Relaxed crystal structures

ZnNi4O5 (C2/m), relaxed in r2SCAN+U:
{"group": "C2/m", "cell": {"a": 9.851, "b": 2.973, "c": 7.267, "beta": 119.47}, "sites": [["Zn", "2a", 0, 0, 0], ["Ni", "4i", 0.2002, 0, 0.7989], ["Ni", "4i", 0.4003, 0, 0.5996], ["O", "2c", 0, 0, 0.5], ["O", "4i", 0.2009, 0, 0.3021], ["O", "4i", 0.3989, 0, 0.1022]]}

LaBi3Ni4O12 (P1), relaxed in r2SCAN+U:
{"group": "P1", "cell": {"a": 5.378, "b": 5.646, "c": 7.785, "alpha": 91.7, "beta": 90.21, "gamma": 90.4}, "sites": [["La", "1a", 0.0048, -0.0038, -0.0022], ["Bi", "1a", 0.0214, 0.1122, 0.4763], ["Bi", "1a", 0.4842, 0.6263, 0.4996], ["Bi", "1a", 0.5298, 0.4982, 0.959], ["Ni", "1a", 0.0098, 0.5466, 0.2459], ["Ni", "1a", 0.0154, 0.5573, 0.7394], ["Ni", "1a", 0.5161, 0.0576, 0.2469], ["Ni", "1a", 0.5224, 0.0596, 0.7411], ["O", "1a", 0.1556, 0.5835, 0.9937], ["O", "1a", 0.2071, 0.8526, 0.3026], ["O", "1a", 0.2324, 0.8354, 0.6728], ["O", "1a", 0.3235, 0.3702, 0.3286], ["O", "1a", 0.3511, 0.3811, 0.6958], ["O", "1a", 0.4337, 0.1342, 0], ["O", "1a", 0.6216, 0.9824, 0.4897], ["O", "1a", 0.6919, 0.7078, 0.1632], ["O", "1a", 0.7074, 0.756, 0.8021], ["O", "1a", 0.8093, 0.2847, 0.8188], ["O", "1a", 0.8511, 0.216, 0.224], ["O", "1a", 0.8623, 0.5294, 0.4949]]}
